Relaxed structures: HfAgGe2

In HfAgGe2, a fraction x of the Hf atoms was replaced by Nb. Every composition used one cell of 16 atoms with 4 of these sites, and the atoms and the lattice relaxed.

Hf3NbAg4Ge8 (I4mm), relaxed in PBEsol:
{"group": "I4mm", "cell": {"a": 5.377, "c": 18.88}, "sites": [["Ag", "8c", 0.2497, 0.2497, 0.7506], ["Ge", "2a", 0, 0, 0.1473], ["Ge", "2a", 0, 0, 0.6469], ["Ge", "4b", 0, 0.5, 0.3535], ["Ge", "8c", 0.2486, 0.2486, 0.9986], ["Hf", "2a", 0, 0, 0.3874], ["Hf", "4b", 0, 0.5, 0.1114], ["Nb", "2a", 0, 0, 0.8918]]}

HfNbAg2Ge4 (Imma), relaxed in PBEsol:
{"group": "Imma", "cell": {"a": 5.345, "b": 5.348, "c": 18.818}, "sites": [["Ag", "8f", 0.2494, 0, 0.5], ["Ge", "4e", 0, 0.25, 0.3958], ["Ge", "4e", 0, 0.25, 0.8957], ["Ge", "8g", 0.25, 0.002, 0.75], ["Hf", "4e", 0, 0.25, 0.1378], ["Nb", "4e", 0, 0.25, 0.6428]]}

HfNb3Ag4Ge8 (I4mm), relaxed in PBEsol:
{"group": "I4mm", "cell": {"a": 5.314, "c": 18.818}, "sites": [["Ag", "8c", 0.2498, 0.2498, 0.7504], ["Ge", "2a", 0, 0, 0.3546], ["Ge", "2a", 0, 0, 0.8542], ["Ge", "4b", 0, 0.5, 0.1456], ["Ge", "8c", 0.2494, 0.2494, 0.4991], ["Hf", "2a", 0, 0, 0.1113], ["Nb", "2a", 0, 0, 0.6067], ["Nb", "4b", 0, 0.5, 0.3921]]}

NbAgGe2 (P4/nmm), relaxed in PBEsol:
{"group": "P4/nmm", "origin": 2, "cell": {"a": 3.741, "c": 9.359}, "sites": [["Ag", "2a", 0.25, 0.75, 0], ["Ge", "2b", 0.25, 0.75, 0.5], ["Ge", "2c", 0.25, 0.25, 0.21], ["Nb", "2c", 0.25, 0.25, 0.7149]]}
